Relaxed structures from a DFT study of one Mo atom on free-standing monolayer h-BN with a single B vacancy, at 2% biaxial tension

They can include metastable forms and reference structures, such as a clean host or a free molecule. Learned potentials proposed many of the starting structures, and made any amorphous part.

A slab (B35MoN36, net moment 1 μB), relaxed in r2SCAN+rVV10:
72
Lattice="15.2964 0 0 -7.6482 13.247 0 0 0 14" pbc="T T F"
B 5.123 0.001 6.321
B 7.647 0.002 6.299
B 10.171 0.001 6.321
N 5.104 1.474 6.345
N 7.647 1.474 6.314
N 10.189 1.474 6.345
B 6.375 2.211 6.326
B 8.919 2.211 6.326
N -1.292 3.725 6.346
N 1.29 3.725 6.346
N 3.828 3.685 6.345
N 6.374 3.681 6.328
N 8.919 3.681 6.328
N 11.466 3.685 6.345
B -0.001 4.442 6.327
B 2.561 4.438 6.321
B 5.101 4.417 6.326
B 7.647 4.416 6.326
B 10.192 4.417 6.326
B 12.732 4.438 6.321
N -2.555 5.9 6.294
N -0.001 5.904 6.292
N 2.553 5.9 6.294
N 5.099 5.887 6.313
N 7.647 5.885 6.328
N 10.195 5.887 6.313
B -1.278 6.631 6.287
B 1.275 6.631 6.286
B 3.824 6.623 6.299
B 6.373 6.62 6.326
B 8.92 6.62 6.326
B 11.469 6.623 6.299
N -3.817 8.086 6.294
N -1.274 8.097 6.281
N 1.271 8.097 6.281
N 3.815 8.086 6.294
N 6.37 8.088 6.345
N 8.923 8.088 6.345
B -2.545 8.826 6.287
B -0.001 8.832 6.279
B 2.543 8.826 6.287
B 5.085 8.809 6.321
B 10.209 8.809 6.321
N -5.069 10.266 6.346
N -2.537 10.295 6.292
N -0.001 10.301 6.281
N 2.534 10.295 6.292
N 5.066 10.266 6.346
B -3.803 11.027 6.328
B -1.269 11.037 6.287
B 1.266 11.037 6.287
B 3.8 11.027 6.328
N -3.778 12.503 6.346
N -1.263 12.509 6.295
N 1.261 12.509 6.295
N 3.775 12.503 6.346
B 3.829 2.212 6.39
B 11.465 2.211 6.39
B 7.647 8.825 6.391
N 2.556 1.477 6.498
N 12.738 1.476 6.498
B -1.294 2.275 6.51
B 1.291 2.275 6.51
N 7.647 10.294 6.498
B -6.326 10.99 6.511
B 6.324 10.99 6.511
B -5.033 13.23 6.511
B 5.031 13.23 6.511
N -0.001 1.673 6.73
N -6.201 12.411 6.731
N 6.198 12.411 6.731
Mo -0.001 0.001 7.721
